Relaxed structures from a DFT study of interstitial F at the (011) twin boundary in MnP-type NiSi

They can include metastable forms and reference structures, such as a clean host or a free molecule. Learned potentials proposed many of the starting structures, and made any amorphous part.

A periodic cell (FNi80Si80), relaxed in r2SCAN with the first 24 atoms held:
161
Lattice="5.111 6.4961 0 -5.111 6.4961 0 0 0 28.746" pbc="T T T"
Ni 1.278 2.086 0
Ni -1.278 2.733 0
Ni -1.278 5.334 0
Ni 3.833 5.334 0
Ni -3.833 5.981 0
Ni 1.278 5.981 0
Ni 1.278 8.582 0
Ni -1.278 9.229 0
Si -0.401 0.762 0.951
Si 0.401 4.01 0.951
Si -0.401 7.258 0.951
Si 0.401 10.507 0.951
Si -2.846 5.54 1.96
Si 2.265 5.54 1.96
Si -2.265 8.788 1.96
Si 2.846 8.788 1.96
Si -0.291 2.292 26.787
Si 0.291 5.54 26.787
Si -0.291 8.788 26.787
Si 0.291 12.036 26.787
Si -2.956 4.011 27.796
Si 2.155 4.01 27.796
Si -2.155 7.258 27.796
Si 2.956 7.258 27.796
Ni -1.219 4.212 2.672
Ni -3.898 7.461 2.669
Ni 1.216 7.461 2.671
Ni -1.221 10.709 2.67
Ni 1.312 3.663 3.063
Ni -1.322 6.911 3.06
Ni 3.791 6.912 3.062
Ni 1.312 10.159 3.059
Si -0.35 2.344 3.823
Si 0.341 5.593 3.816
Si -0.352 8.841 3.817
Si 0.339 12.088 3.818
Si -2.193 3.981 4.766
Si 2.92 3.986 4.769
Si -2.94 7.233 4.766
Si 2.179 7.232 4.769
Ni -1.256 5.932 5.546
Ni 1.231 2.688 5.563
Ni 3.864 5.936 5.565
Ni 1.229 9.186 5.553
Ni -1.328 2.099 5.896
Ni -3.81 5.345 5.89
Ni 1.307 5.342 5.888
Ni -1.331 8.594 5.884
Si 0.35 7.294 6.643
Si 0.357 0.802 6.673
Si -0.384 4.051 6.666
Si -0.381 10.537 6.667
Si -2.226 5.68 7.617
Si 2.909 5.667 7.63
Si -2.923 8.924 7.63
Si 2.173 8.925 7.624
Ni 1.232 4.369 8.383
Ni -1.246 7.63 8.373
Ni 3.846 7.614 8.387
Ni 1.21 10.86 8.39
Ni -1.351 3.794 8.741
Ni 1.304 7.04 8.713
Ni -3.809 7.042 8.754
Ni -1.327 10.286 8.757
Si -0.369 5.745 9.435
Si 0.332 2.488 9.49
Si -0.364 12.231 9.544
Si 0.32 8.97 9.556
Si -2.965 4.104 10.468
Si 2.172 4.063 10.48
Si 2.842 7.332 10.455
Si -2.168 7.363 10.477
Ni -1.294 2.783 11.213
Ni 1.187 5.993 11.214
Ni -3.86 6.068 11.303
Ni -1.258 9.284 11.351
Ni 1.29 2.187 11.534
Ni -1.313 5.408 11.453
Ni 3.726 5.454 11.584
Ni 1.288 8.708 11.626
Si -0.45 0.922 12.233
Si 0.369 10.687 12.324
Si 0.229 4.08 12.396
Si -0.306 7.298 12.418
Si -2.736 5.551 13.279
Si 2.049 5.616 13.322
Si -2.22 8.735 13.364
Si 2.898 8.928 13.391
Ni -3.946 7.528 13.773
Ni -1.317 10.697 13.84
Ni 3.68 6.918 14.187
Ni 1.216 7.53 14.34
Ni 1.271 3.668 14.369
Ni 1.222 10.159 14.36
Ni -1.279 6.9 14.453
Ni -1.325 4.264 14.573
Si -0.341 2.274 15.243
Si -0.437 8.895 15.296
Si 0.423 5.613 15.355
F -4.15 6.334 15.389
Si -0.308 11.739 15.445
Si 2.952 7.214 16.308
Si -2.859 4.044 16.369
Si 2.254 4.065 16.383
Si -2.139 7.386 16.503
Ni -1.195 5.396 17.097
Ni 1.292 8.597 17.086
Ni 1.245 2.156 17.2
Ni -1.267 2.674 17.395
Ni 3.86 5.313 17.404
Ni 1.342 5.961 17.47
Ni -1.286 9.237 17.502
Ni -3.705 5.945 17.642
Si 0.442 10.49 18.236
Si -0.337 0.766 18.292
Si 0.354 4.036 18.265
Si -0.3 7.292 18.256
Si -2.143 5.687 19.232
Si 2.246 8.917 19.174
Si -2.905 8.956 19.248
Si 2.882 5.723 19.35
Ni -1.223 3.739 20.017
Ni -3.839 7.009 20.041
Ni 1.227 7.019 20.029
Ni -1.209 10.261 19.975
Ni -1.29 7.585 20.34
Ni 1.351 10.826 20.331
Ni 1.309 4.335 20.381
Ni 3.8 7.603 20.379
Si 0.377 2.385 21.13
Si -0.357 5.641 21.131
Si 0.373 8.911 21.109
Si -0.328 12.143 21.118
Si -2.185 4.026 22.086
Si 2.94 4.033 22.066
Si -2.896 7.285 22.095
Si 2.196 7.281 22.099
Ni -1.229 2.083 22.861
Ni -3.857 5.334 22.858
Ni 1.25 5.327 22.863
Ni -1.221 8.585 22.853
Ni 1.331 2.678 23.193
Ni -1.307 5.92 23.195
Ni 3.811 5.917 23.19
Ni 1.32 9.175 23.19
Si 0.379 0.728 23.978
Si -0.363 3.968 23.981
Si 0.378 7.22 23.981
Si -0.364 10.47 23.978
Si -2.896 5.589 24.931
Si 2.216 5.589 24.931
Si -2.202 8.836 24.927
Si 2.904 8.837 24.928
Ni 1.245 3.66 25.687
Ni -1.235 6.908 25.689
Ni 3.877 6.908 25.685
Ni 1.242 10.158 25.687
Ni -1.335 4.209 26.076
Ni -3.77 7.46 26.078
Ni 1.34 7.459 26.076
Ni -1.335 10.707 26.075

A periodic cell (FNi80Si80), relaxed in r2SCAN with the first 24 atoms held:
161
Lattice="5.111 6.4961 0 -5.111 6.4961 0 0 0 28.746" pbc="T T T"
Ni 1.278 2.086 0
Ni -1.278 2.733 0
Ni -1.278 5.334 0
Ni 3.833 5.334 0
Ni -3.833 5.981 0
Ni 1.278 5.981 0
Ni 1.278 8.582 0
Ni -1.278 9.229 0
Si -0.401 0.762 0.951
Si 0.401 4.01 0.951
Si -0.401 7.258 0.951
Si 0.401 10.507 0.951
Si -2.846 5.54 1.96
Si 2.265 5.54 1.96
Si -2.265 8.788 1.96
Si 2.846 8.788 1.96
Si -0.291 2.292 26.787
Si 0.291 5.54 26.787
Si -0.291 8.788 26.787
Si 0.291 12.036 26.787
Si -2.956 4.011 27.796
Si 2.155 4.01 27.796
Si -2.155 7.258 27.796
Si 2.956 7.258 27.796
Ni -1.216 4.211 2.671
Ni -3.891 7.457 2.673
Ni 1.219 7.458 2.673
Ni -1.216 10.708 2.674
Ni 1.32 3.663 3.063
Ni -1.314 6.908 3.06
Ni 3.797 6.909 3.065
Ni 1.317 10.158 3.062
Si -0.338 2.342 3.818
Si 0.348 5.589 3.823
Si -0.344 8.836 3.821
Si 0.347 12.085 3.826
Si -2.182 3.973 4.768
Si 2.933 3.977 4.773
Si -2.921 7.224 4.771
Si 2.185 7.223 4.773
Ni 1.251 2.681 5.568
Ni -1.236 5.924 5.558
Ni 3.873 5.925 5.567
Ni 1.241 9.175 5.56
Ni -1.308 2.084 5.881
Ni -3.789 5.333 5.897
Ni 1.321 5.338 5.898
Ni -1.314 8.583 5.895
Si 0.382 0.789 6.654
Si -0.364 4.035 6.657
Si 0.362 7.285 6.671
Si -0.367 10.53 6.679
Si -2.18 5.666 7.633
Si 2.925 5.654 7.641
Si -2.902 8.909 7.646
Si 2.204 8.9 7.618
Ni 1.235 4.354 8.389
Ni -1.231 7.602 8.419
Ni 3.896 7.61 8.356
Ni 1.252 10.846 8.383
Ni -1.291 3.765 8.734
Ni -3.788 7.018 8.738
Ni 1.319 7.02 8.739
Ni -1.303 10.28 8.775
Si 0.376 8.967 9.537
Si -0.355 12.234 9.538
Si 0.379 2.47 9.564
Si -0.343 5.709 9.579
Si -2.84 4.145 10.412
Si 2.912 7.471 10.411
Si 2.219 4.143 10.459
Si -2.215 7.301 10.473
Ni -1.278 9.102 11.196
Ni -1.216 2.845 11.321
Ni -3.873 6.079 11.29
Ni 1.258 6.061 11.288
Ni 3.726 5.822 11.543
Ni 1.376 8.686 11.595
Ni 1.374 2.307 11.668
Ni -1.336 5.506 11.697
Si 0.322 4.212 12.414
Si 0.87 10.662 12.364
Si -0.212 0.993 12.488
Si -0.262 7.409 12.45
F -0.792 10.696 12.518
Si 2.962 8.959 13.442
Si -2.947 5.785 13.53
Si 2.149 5.762 13.458
Si -2.232 8.892 13.526
Ni 1.256 3.78 14.397
Ni -1.259 4.392 14.415
Ni -1.266 6.989 14.434
Ni 3.82 6.985 14.394
Ni 1.28 7.661 14.44
Ni -3.864 7.632 14.541
Ni 1.338 10.251 14.477
Ni -1.436 10.864 14.795
Si -0.418 2.478 15.381
Si 0.395 5.729 15.376
Si -0.382 8.958 15.36
Si 0.348 12.164 15.404
Si -2.835 4.2 16.42
Si -2.255 7.441 16.406
Si 2.85 7.424 16.375
Si 2.159 4.189 16.456
Ni 1.194 2.236 17.147
Ni -1.218 5.525 17.136
Ni 1.221 8.755 17.114
Ni 3.857 5.503 17.165
Ni -1.323 2.81 17.498
Ni -3.806 6.073 17.501
Ni 1.294 6.077 17.504
Ni -1.326 9.332 17.466
Si -0.379 0.871 18.275
Si 0.329 4.133 18.279
Si -0.362 7.41 18.267
Si 0.349 10.629 18.257
Si 2.899 5.747 19.234
Si -2.194 5.751 19.218
Si -2.922 8.992 19.214
Si 2.18 8.988 19.211
Ni -1.252 3.794 20.007
Ni -3.879 7.047 20
Ni 1.224 7.049 20.01
Ni -1.248 10.295 19.996
Ni -1.325 7.633 20.349
Ni 1.311 10.878 20.337
Ni 1.305 4.378 20.352
Ni 3.78 7.631 20.355
Si 0.353 2.431 21.115
Si -0.373 5.683 21.115
Si 0.353 8.936 21.112
Si -0.367 12.179 21.109
Si -2.199 4.053 22.08
Si 2.916 4.053 22.076
Si -2.926 7.302 22.078
Si 2.18 7.303 22.083
Ni -1.245 2.104 22.85
Ni -3.879 5.353 22.848
Ni 1.232 5.352 22.849
Ni -1.244 8.602 22.849
Ni 1.31 2.693 23.185
Ni -1.321 5.94 23.187
Ni 3.792 5.941 23.182
Ni 1.308 9.19 23.187
Si 0.366 0.743 23.975
Si -0.375 3.989 23.975
Si 0.365 7.238 23.977
Si -0.376 10.487 23.976
Si -2.905 5.593 24.923
Si 2.207 5.593 24.922
Si -2.212 8.841 24.923
Si 2.899 8.842 24.924
Ni 1.238 3.664 25.685
Ni -1.241 6.912 25.686
Ni 3.87 6.912 25.684
Ni 1.237 10.16 25.685
Ni -1.339 4.213 26.074
Ni -3.775 7.461 26.074
Ni 1.337 7.46 26.075
Ni -1.34 10.71 26.075

A periodic cell (FNi80Si80), relaxed in r2SCAN with the first 24 atoms held:
161
Lattice="5.111 6.4961 0 -5.111 6.4961 0 0 0 28.746" pbc="T T T"
Ni 1.278 2.086 0
Ni -1.278 2.733 0
Ni -1.278 5.334 0
Ni 3.833 5.334 0
Ni -3.833 5.981 0
Ni 1.278 5.981 0
Ni 1.278 8.582 0
Ni -1.278 9.229 0
Si -0.401 0.762 0.951
Si 0.401 4.01 0.951
Si -0.401 7.258 0.951
Si 0.401 10.507 0.951
Si -2.846 5.54 1.96
Si 2.265 5.54 1.96
Si -2.265 8.788 1.96
Si 2.846 8.788 1.96
Si -0.291 2.292 26.787
Si 0.291 5.54 26.787
Si -0.291 8.788 26.787
Si 0.291 12.036 26.787
Si -2.956 4.011 27.796
Si 2.155 4.01 27.796
Si -2.155 7.258 27.796
Si 2.956 7.258 27.796
Ni -1.217 4.211 2.672
Ni -3.892 7.46 2.672
Ni 1.218 7.46 2.672
Ni -1.217 10.708 2.676
Ni 1.319 3.664 3.065
Ni -1.317 6.913 3.062
Ni 3.797 6.911 3.063
Ni 1.317 10.158 3.061
Si -0.341 2.343 3.823
Si 0.344 5.593 3.822
Si -0.343 8.839 3.823
Si 0.351 12.089 3.825
Si -2.186 3.985 4.769
Si 2.931 3.985 4.776
Si -2.926 7.237 4.772
Si 2.186 7.228 4.771
Ni 1.247 2.686 5.57
Ni -1.241 5.941 5.564
Ni 3.878 5.935 5.559
Ni 1.243 9.179 5.561
Ni -1.313 2.091 5.891
Ni 1.317 5.347 5.892
Ni -3.785 5.352 5.901
Ni -1.309 8.592 5.9
Si 0.373 0.798 6.683
Si -0.376 4.05 6.653
Si 0.366 7.289 6.679
Si -0.348 10.544 6.67
Si -2.188 5.694 7.641
Si 2.926 5.659 7.624
Si -2.895 8.922 7.64
Si 2.197 8.916 7.627
Ni 1.222 4.38 8.359
Ni -1.223 7.612 8.437
Ni 3.867 7.606 8.389
Ni 1.261 10.876 8.415
Ni -1.336 3.807 8.735
Ni 1.324 7.012 8.748
Ni -1.288 10.286 8.739
Ni -3.784 7.043 8.773
Si 0.314 2.505 9.441
Si 0.435 8.981 9.501
Si -0.349 12.227 9.544
Si -0.365 5.72 9.601
Si 2.186 4.1 10.423
Si -2.852 4.149 10.516
Si -2.156 7.322 10.533
Si 2.926 7.347 10.49
Ni -1.154 9.305 11.148
Ni -1.24 2.784 11.311
Ni -3.87 6.039 11.323
Ni 1.256 6.033 11.28
Ni 1.27 2.178 11.374
Ni 3.759 5.421 11.616
Ni 1.38 8.73 11.623
Ni -1.32 5.517 11.78
Si -0.32 0.868 12.392
Si 0.34 4.104 12.389
Si -0.232 7.432 12.433
Si 0.381 10.65 12.36
Si -2.187 9.887 12.982
F -2.783 8.348 13.338
Si 2.184 5.836 13.412
Si 2.962 8.963 13.439
Si -3.013 5.663 13.531
Ni 1.238 3.961 14.436
Ni -1.266 4.35 14.399
Ni -1.197 6.861 14.413
Ni 3.832 7.033 14.401
Ni 1.273 7.666 14.43
Ni 1.233 10.211 14.4
Ni -1.361 10.9 14.728
Ni -3.902 7.454 14.797
Si -0.459 8.9 15.314
Si -0.383 2.481 15.396
Si 0.402 5.758 15.444
Si 0.343 12.111 15.47
Si -2.826 4.154 16.348
Si -2.227 7.409 16.372
Si 2.85 7.412 16.381
Si 2.176 4.173 16.452
Ni 1.212 2.219 17.146
Ni -1.225 5.495 17.136
Ni 1.202 8.74 17.089
Ni 3.858 5.469 17.174
Ni -1.335 2.796 17.506
Ni -3.794 6.041 17.517
Ni 1.305 6.061 17.547
Ni -1.32 9.297 17.473
Si -0.372 0.854 18.268
Si 0.333 4.102 18.274
Si -0.365 7.382 18.269
Si 0.351 10.601 18.252
Si -2.191 5.732 19.22
Si 2.912 5.733 19.25
Si -2.918 8.973 19.211
Si 2.172 8.97 19.199
Ni -1.254 3.775 20.009
Ni -3.876 7.033 20.004
Ni 1.227 7.033 20.017
Ni -1.244 10.277 20.006
Ni 1.307 4.366 20.345
Ni 3.783 7.621 20.349
Ni 1.309 10.866 20.331
Ni -1.323 7.618 20.351
Si 0.358 2.42 21.11
Si -0.374 5.664 21.113
Si 0.36 8.922 21.112
Si -0.365 12.169 21.113
Si -2.202 4.046 22.078
Si 2.915 4.051 22.078
Si -2.926 7.298 22.079
Si 2.186 7.297 22.085
Ni -1.243 2.101 22.846
Ni -3.877 5.349 22.848
Ni 1.232 5.348 22.845
Ni -1.242 8.599 22.846
Ni 1.311 2.689 23.183
Ni -1.321 5.936 23.184
Ni 3.794 5.936 23.187
Ni 1.309 9.184 23.188
Si 0.366 0.741 23.976
Si -0.374 3.986 23.974
Si 0.364 7.234 23.976
Si -0.374 10.483 23.978
Si -2.904 5.592 24.923
Si 2.207 5.591 24.921
Si -2.211 8.84 24.922
Si 2.901 8.84 24.922
Ni 1.238 3.662 25.685
Ni -1.241 6.91 25.685
Ni 3.87 6.91 25.686
Ni 1.238 10.159 25.685
Ni -1.338 4.212 26.073
Ni -3.774 7.46 26.076
Ni 1.337 7.46 26.073
Ni -1.34 10.708 26.076

A periodic cell (FNi80Si80), relaxed in r2SCAN with the first 24 atoms held:
161
Lattice="5.111 6.4961 0 -5.111 6.4961 0 0 0 28.746" pbc="T T T"
Ni 1.278 2.086 0
Ni -1.278 2.733 0
Ni -1.278 5.334 0
Ni 3.833 5.334 0
Ni -3.833 5.981 0
Ni 1.278 5.981 0
Ni 1.278 8.582 0
Ni -1.278 9.229 0
Si -0.401 0.762 0.951
Si 0.401 4.01 0.951
Si -0.401 7.258 0.951
Si 0.401 10.507 0.951
Si -2.846 5.54 1.96
Si 2.265 5.54 1.96
Si -2.265 8.788 1.96
Si 2.846 8.788 1.96
Si -0.291 2.292 26.787
Si 0.291 5.54 26.787
Si -0.291 8.788 26.787
Si 0.291 12.036 26.787
Si -2.956 4.011 27.796
Si 2.155 4.01 27.796
Si -2.155 7.258 27.796
Si 2.956 7.258 27.796
Ni -1.218 4.21 2.667
Ni -3.892 7.456 2.671
Ni 1.217 7.457 2.669
Ni -1.218 10.706 2.67
Ni 1.318 3.66 3.059
Ni -1.316 6.907 3.058
Ni 3.796 6.907 3.062
Ni 1.315 10.155 3.061
Si -0.343 2.34 3.812
Si 0.343 5.587 3.815
Si -0.347 8.834 3.819
Si 0.345 12.082 3.819
Si -2.185 3.968 4.766
Si 2.93 3.97 4.768
Si -2.919 7.217 4.766
Si 2.181 7.216 4.765
Ni 1.247 2.672 5.553
Ni -1.237 5.918 5.558
Ni 3.868 5.918 5.557
Ni 1.238 9.165 5.552
Ni -1.316 2.077 5.874
Ni -3.789 5.326 5.891
Ni 1.314 5.326 5.886
Ni -1.316 8.58 5.898
Si 0.376 0.783 6.64
Si -0.361 4.02 6.648
Si 0.362 7.275 6.665
Si -0.36 10.527 6.667
Si -2.178 5.631 7.628
Si 2.891 5.645 7.618
Si -2.921 8.892 7.632
Si 2.192 8.899 7.613
Ni 3.879 7.604 8.335
Ni 1.224 4.33 8.405
Ni -1.247 7.575 8.406
Ni 1.251 10.838 8.409
Ni -1.296 3.74 8.721
Ni -3.774 6.996 8.722
Ni 1.304 7.002 8.742
Ni -1.331 10.259 8.733
Si -0.366 12.244 9.435
Si 0.358 2.418 9.543
Si 0.346 8.931 9.467
Si -0.356 5.685 9.574
Si 2.944 7.341 10.423
Si -2.752 4.119 10.468
Si 2.124 4.059 10.498
Si -2.204 7.287 10.484
Ni -1.345 9.207 11.219
Ni -1.203 2.744 11.308
Ni -3.854 6.028 11.28
Ni 1.247 6.01 11.29
Ni 3.711 5.477 11.431
Ni 1.388 8.618 11.492
Ni 1.304 2.179 11.653
Ni -1.304 5.482 11.702
Si 0.294 10.565 11.657
Si -0.322 0.827 12.427
Si 0.325 4.134 12.423
Si -0.256 7.428 12.428
F 0.082 10.6 13.281
Si 2.232 5.68 13.422
Si 2.924 8.916 13.403
Si -2.896 5.753 13.473
Si -2.193 8.979 13.46
Ni -1.233 4.365 14.298
Ni 1.24 3.752 14.427
Ni -1.254 7.01 14.404
Ni 3.836 6.973 14.432
Ni -3.837 7.625 14.427
Ni 1.279 7.629 14.368
Ni 1.448 10.234 14.643
Ni -1.458 10.873 14.806
Si 0.389 5.723 15.344
Si -0.42 2.462 15.36
Si -0.375 8.924 15.421
Si 0.409 12.211 15.459
Si -2.277 7.43 16.367
Si 2.844 7.446 16.379
Si -2.804 4.208 16.507
Si 2.164 4.205 16.459
Ni 1.206 2.259 17.136
Ni 1.229 8.766 17.146
Ni -1.197 5.545 17.163
Ni 3.865 5.524 17.152
Ni -1.297 2.816 17.514
Ni -3.784 6.087 17.547
Ni 1.301 6.089 17.499
Ni -1.335 9.329 17.494
Si -0.361 0.884 18.284
Si 0.342 4.149 18.292
Si -0.355 7.418 18.274
Si 0.335 10.641 18.273
Si -2.173 5.765 19.247
Si 2.906 5.755 19.229
Si -2.927 8.997 19.221
Si 2.192 9.002 19.228
Ni -1.24 3.804 20.023
Ni -3.873 7.05 20.02
Ni 1.234 7.057 20.017
Ni -1.248 10.303 20.011
Ni 1.315 10.891 20.347
Ni 1.313 4.387 20.364
Ni -1.318 7.65 20.357
Ni 3.787 7.639 20.358
Si 0.363 2.437 21.123
Si -0.363 5.697 21.126
Si 0.363 8.947 21.118
Si -0.37 12.186 21.116
Si -2.195 4.064 22.089
Si 2.919 4.061 22.088
Si -2.918 7.31 22.089
Si 2.187 7.312 22.088
Ni -1.24 2.114 22.853
Ni -3.876 5.363 22.851
Ni 1.237 5.361 22.857
Ni -1.238 8.61 22.855
Ni 1.314 2.701 23.192
Ni -1.316 5.949 23.196
Ni 3.794 5.95 23.189
Ni 1.313 9.199 23.191
Si 0.368 0.751 23.979
Si -0.372 3.996 23.982
Si 0.37 7.247 23.983
Si -0.372 10.495 23.981
Si -2.903 5.595 24.927
Si 2.209 5.596 24.928
Si -2.209 8.844 24.927
Si 2.9 8.843 24.927
Ni 1.239 3.666 25.687
Ni -1.24 6.914 25.688
Ni 3.872 6.914 25.687
Ni 1.238 10.162 25.687
Ni -1.339 4.214 26.079
Ni -3.774 7.462 26.077
Ni 1.339 7.462 26.08
Ni -1.339 10.711 26.079

A periodic cell (FNi80Si80), relaxed in r2SCAN with the first 24 atoms held:
161
Lattice="5.111 6.4961 0 -5.111 6.4961 0 0 0 28.746" pbc="T T T"
Ni 1.278 2.086 0
Ni -1.278 2.733 0
Ni -1.278 5.334 0
Ni 3.833 5.334 0
Ni -3.833 5.981 0
Ni 1.278 5.981 0
Ni 1.278 8.582 0
Ni -1.278 9.229 0
Si -0.401 0.762 0.951
Si 0.401 4.01 0.951
Si -0.401 7.258 0.951
Si 0.401 10.507 0.951
Si -2.846 5.54 1.96
Si 2.265 5.54 1.96
Si -2.265 8.788 1.96
Si 2.846 8.788 1.96
Si -0.291 2.292 26.787
Si 0.291 5.54 26.787
Si -0.291 8.788 26.787
Si 0.291 12.036 26.787
Si -2.956 4.011 27.796
Si 2.155 4.01 27.796
Si -2.155 7.258 27.796
Si 2.956 7.258 27.796
Ni -1.219 4.21 2.672
Ni -3.895 7.459 2.671
Ni 1.216 7.46 2.674
Ni -1.219 10.706 2.673
Ni 1.314 3.66 3.061
Ni -1.318 6.91 3.062
Ni 3.79 6.91 3.063
Ni 1.314 10.158 3.065
Si -0.349 2.341 3.823
Si 0.344 5.589 3.821
Si -0.348 8.837 3.826
Si 0.338 12.087 3.818
Si -2.185 3.976 4.773
Si 2.921 3.977 4.77
Si -2.93 7.222 4.768
Si 2.178 7.226 4.773
Ni 1.235 2.677 5.559
Ni -1.241 5.928 5.56
Ni 3.859 5.93 5.567
Ni 1.237 9.174 5.567
Ni -1.323 2.09 5.898
Ni -3.803 5.333 5.882
Ni 1.313 5.336 5.895
Ni -1.323 8.582 5.898
Si 0.363 0.788 6.658
Si -0.363 4.037 6.671
Si 0.366 7.283 6.679
Si -0.383 10.534 6.655
Si -2.205 5.654 7.618
Si 2.9 5.664 7.645
Si -2.932 8.916 7.634
Si 2.186 8.904 7.642
Ni 1.23 4.355 8.419
Ni -1.253 7.599 8.383
Ni 3.875 7.605 8.389
Ni 1.214 10.861 8.357
Ni -1.319 3.774 8.74
Ni -3.821 7.015 8.734
Ni -1.325 10.269 8.738
Ni 1.301 7.035 8.776
Si -0.377 5.721 9.537
Si 0.352 8.989 9.537
Si 0.341 2.463 9.578
Si -0.381 12.217 9.565
Si -2.913 4.223 10.412
Si -2.272 7.397 10.411
Si 2.215 4.057 10.473
Si 2.891 7.391 10.459
Ni 1.276 5.856 11.199
Ni -1.259 2.815 11.289
Ni -3.895 6.095 11.32
Ni -1.24 9.329 11.29
Ni 1.384 9.067 11.539
Ni -1.378 5.44 11.594
Ni 1.335 2.261 11.695
Ni 3.737 5.556 11.67
Si -0.323 0.966 12.414
Si -0.873 7.416 12.367
Si 0.259 4.162 12.452
F 0.789 7.451 12.524
Si 0.214 10.737 12.486
Si -2.964 5.714 13.442
Si 2.228 5.646 13.526
Si -2.167 9.037 13.53
Si 2.958 9.013 13.458
Ni 1.263 3.743 14.435
Ni -1.283 4.416 14.44
Ni 3.853 7.029 14.396
Ni -3.854 7.643 14.417
Ni 1.289 10.237 14.396
Ni -1.341 7.006 14.48
Ni -1.25 10.884 14.54
Ni 1.433 7.618 14.796
Si -0.399 2.483 15.376
Si 0.379 5.713 15.361
Si -0.352 8.92 15.406
Si 0.416 12.225 15.381
Si -2.85 4.179 16.376
Si 2.254 4.196 16.406
Si -2.277 7.453 16.422
Si 2.95 7.44 16.455
Ni 1.216 2.281 17.135
Ni -1.222 5.511 17.116
Ni 3.915 5.488 17.146
Ni 1.252 8.755 17.164
Ni -1.296 2.832 17.504
Ni -3.789 6.062 17.498
Ni 1.324 6.088 17.467
Ni -1.307 9.325 17.502
Si -0.331 0.888 18.28
Si 0.36 4.165 18.267
Si -0.351 7.385 18.259
Si 0.378 10.619 18.275
Si -2.181 5.744 19.211
Si 2.921 5.747 19.214
Si -2.919 9.001 19.219
Si 2.21 8.998 19.234
Ni -1.225 3.804 20.01
Ni -3.86 7.045 20.007
Ni 1.247 7.049 19.997
Ni -1.233 10.298 20.001
Ni 1.324 4.387 20.35
Ni -1.312 7.633 20.339
Ni 3.805 7.628 20.353
Ni 1.33 10.882 20.355
Si 0.371 2.437 21.115
Si -0.355 5.69 21.113
Si 0.366 8.934 21.109
Si -0.354 12.177 21.115
Si -2.181 4.057 22.083
Si 2.926 4.055 22.078
Si -2.912 7.302 22.08
Si 2.195 7.303 22.077
Ni -1.232 2.105 22.849
Ni 1.244 5.355 22.849
Ni -1.232 8.602 22.848
Ni -3.866 5.354 22.85
Ni 1.321 2.693 23.187
Ni -1.308 5.943 23.187
Ni 3.8 5.942 23.184
Ni 1.319 9.19 23.183
Si 0.374 0.743 23.975
Si -0.365 3.991 23.977
Si 0.376 7.241 23.977
Si -0.367 10.488 23.975
Si -2.899 5.594 24.925
Si 2.211 5.594 24.924
Si -2.206 8.842 24.923
Si 2.904 8.841 24.922
Ni 1.241 3.664 25.686
Ni -1.237 6.913 25.685
Ni 3.874 6.912 25.685
Ni 1.241 10.16 25.684
Ni -1.337 4.213 26.075
Ni -3.772 7.462 26.074
Ni 1.34 7.462 26.076
Ni -1.337 10.709 26.074
